Relaxed point defects in Hf6In2N (Fm-3m)

Each is one defect in a periodic cell, named by the atoms that it adds and removes. Nearby atoms may have rearranged, and its site needn't be the most stable one. Unless it was free, the lattice is the bulk crystal's, which may come from another functional.

One N vacancy (Hf36In12N5), relaxed in r2SCAN:
53
Lattice="8.884 4.442 -4.442 4.442 -8.884 -4.442 -8.884 4.442 -4.442" pbc="T T T"
Hf 4.444 0.001 -11.087
In 2.211 2.229 -11.095
Hf -0.001 -2.271 -8.886
Hf 8.884 -2.269 -8.882
Hf 4.444 -2.167 -8.886
Hf -2.274 -0.005 -8.887
N 0 -0.009 -8.893
Hf 2.274 -0.003 -8.889
Hf 6.616 0 -8.885
Hf 4.442 2.173 -8.885
Hf -0.002 2.259 -8.888
Hf 2.174 4.443 -8.884
Hf 0.002 6.645 -8.885
Hf 0 -4.44 -6.711
Hf 8.885 -4.444 -6.713
In -2.211 -2.211 -6.655
In 2.225 -2.218 -6.662
In 6.659 -2.22 -6.66
Hf -4.442 -0.001 -6.711
Hf 4.44 0.004 -6.701
In -2.217 2.22 -6.666
In 2.217 2.218 -6.664
In 6.653 2.211 -6.671
Hf 0.002 4.444 -6.717
In -2.226 6.654 -6.654
In 2.231 6.654 -6.654
Hf 4.44 -4.444 -6.609
Hf 0.002 -0.004 -6.625
Hf 8.884 0.001 -6.615
Hf -4.443 4.444 -6.613
Hf 4.442 4.44 -6.615
Hf 4.44 -6.645 -4.441
N 0 -4.443 -4.443
Hf 2.268 -4.443 -4.442
Hf 4.444 -2.259 -4.438
Hf 0 -2.173 -4.441
N -4.442 0.001 -4.441
Hf -2.174 0 -4.441
Hf 2.168 0.003 -4.437
N 4.442 0.009 -4.433
Hf 6.716 0.005 -4.439
Hf -0.002 2.167 -4.44
Hf -4.442 2.269 -4.444
Hf 4.443 2.271 -4.44
Hf -6.645 4.442 -4.442
Hf -2.255 4.442 -4.442
N 0 4.442 -4.442
Hf 2.255 4.442 -4.442
Hf 6.645 4.442 -4.442
In 2.231 -2.229 -2.231
Hf -0.002 -0.001 -2.239
In -2.231 2.23 -2.23
In 2.226 2.23 -2.23
